Relaxed crystal structures

GdMo2Al4 (I4/mmm), relaxed in r2SCAN:
{"group": "I4/mmm", "cell": {"a": 6.739, "c": 5.337}, "sites": [["Gd", "2a", 0, 0, 0], ["Mo", "4d", 0, 0.5, 0.25], ["Al", "8h", 0.3058, 0.3058, 0]]}

MoAl11 (P-31m), relaxed in r2SCAN:
{"group": "P-31m", "cell": {"a": 4.859, "c": 9.166}, "sites": [["Mo", "1a", 0, 0, 0], ["Al", "2c", "1/3", "2/3", 0], ["Al", "6k", 0.328, 0, 0.2448], ["Al", "1b", 0, 0, 0.5], ["Al", "2d", "1/3", "2/3", 0.5]]}

MoNi5Al6 (P4/mmm), relaxed in r2SCAN:
{"group": "P4/mmm", "cell": {"a": 2.817, "c": 18.59}, "sites": [["Mo", "1a", 0, 0, 0], ["Al", "2h", 0.5, 0.5, 0.1061], ["Ni", "2g", 0, 0, 0.1841], ["Al", "2h", 0.5, 0.5, 0.2635], ["Ni", "2g", 0, 0, 0.3425], ["Al", "2h", 0.5, 0.5, 0.4212], ["Ni", "1b", 0, 0, 0.5]]}

MoAl (P4/mmm), relaxed in r2SCAN:
{"group": "P4/mmm", "cell": {"a": 2.7, "c": 4.166}, "sites": [["Mo", "1a", 0, 0, 0], ["Al", "1d", 0.5, 0.5, 0.5]]}

MoGa2Al3 (P6322), relaxed in r2SCAN:
{"group": "P6_322", "cell": {"a": 4.921, "c": 8.723}, "sites": [["Mo", "2c", "1/3", "2/3", 0.25], ["Ga", "2d", "1/3", "2/3", 0.75], ["Ga", "2b", 0, 0, 0.25], ["Al", "6g", 0.3386, 0, 0]]}

Mo3Al8 (C2/m), relaxed in r2SCAN:
{"group": "C2/m", "cell": {"a": 9.174, "b": 3.632, "c": 10.026, "beta": 100.9}, "sites": [["Mo", "2a", 0, 0, 0], ["Mo", "4i", 0.0946, 0, 0.6595], ["Al", "4i", 0.1865, 0, 0.2778], ["Al", "4i", 0.2722, 0, 0.9098], ["Al", "4i", 0.3682, 0, 0.5418], ["Al", "4i", 0.4605, 0, 0.1795]]}
